Relaxed structures: CdSe/MgSe on GaSb(001)

Each layer is strained to the substrate's lattice, and an alloy is one quasirandom cell.

A superlattice of the two layers (Cd6Mg6Se12), relaxed in r2SCAN:
24
Lattice="4.3197 0 0 0 4.3197 0 0 0 35.3376" pbc="T T T"
Cd 0 0 0.764
Se 2.16 0 2.3
Cd 2.16 2.16 3.834
Se 0 2.16 5.369
Cd 0 0 6.903
Se 2.16 0 8.438
Cd 2.16 2.16 9.974
Se 0 2.16 11.51
Cd 0 0 13.046
Se 2.16 0 14.583
Cd 2.16 2.16 16.121
Se 0 2.16 17.667
Mg 0 0 19.064
Se 2.16 0 20.476
Mg 2.16 2.16 21.888
Se 0 2.16 23.3
Mg 0 0 24.71
Se 2.16 0 26.121
Mg 2.16 2.16 27.531
Se 0 2.16 28.94
Mg 0 0 30.349
Se 2.16 0 31.758
Mg 2.16 2.16 33.164
Se 0 2.16 34.558
